Relaxed point defects in SrMg6Ga2 (C2/m)

Each is one defect in a periodic cell, named by the atoms that it adds and removes. Nearby atoms may have rearranged, and its site needn't be the most stable one. Unless it was free, the lattice is the bulk crystal's, which may come from another functional.

One interstitial H atom (Ga8HMg24Sr4), relaxed in r2SCAN with the lattice free:
37
Lattice="-7.5678 -2.2514 -5.2309 1.2272 -9.0143 -5.5743 -1.2395 -9.0376 5.6082" pbc="T T T"
Mg -5.387 -13.536 -7.793
Mg -5.411 -9.05 -7.813
Mg -4.017 -11.279 -6.075
Mg -4.029 -6.807 -6.085
Ga -1.157 -11.298 -5.986
Sr -7.597 -6.83 -5.079
Mg -2.394 -13.551 -4.672
Ga -5.261 -13.548 -4.747
Ga -5.166 -9.045 -4.708
Mg -2.285 -9.035 -4.658
Ga -5.144 -4.558 -4.722
Mg -4.531 -15.801 -3.276
Mg -4.503 -11.311 -3.273
Mg -4.41 -6.8 -3.262
Mg -4.584 -2.279 -3.307
Mg -0.972 -11.321 -2.956
Mg -0.961 -6.776 -2.935
Mg -6.506 -13.531 -2.153
Mg -6.592 -9.062 -2.195
H -8.241 -12.784 -2.13
Mg -3.198 -18.087 -1.878
Mg -3.09 -13.555 -1.868
Mg -3.085 -9.079 -1.88
Mg -3.097 -4.495 -1.902
Mg -5.175 -11.297 -0.462
Mg -5.276 -6.79 -0.509
Ga -2.426 -6.779 -0.473
Ga -2.394 -15.837 -0.446
Ga -2.348 -11.307 -0.388
Sr 0.006 -13.606 -0.065
Sr -0.027 -9.02 0.08
Ga -6.45 -9.064 0.848
Mg -3.523 -13.592 0.933
Mg -3.6 -9.016 0.92
Mg -2.339 -11.288 2.61
Mg -2.22 -6.771 2.587
Sr -1.191 -9.137 5.351
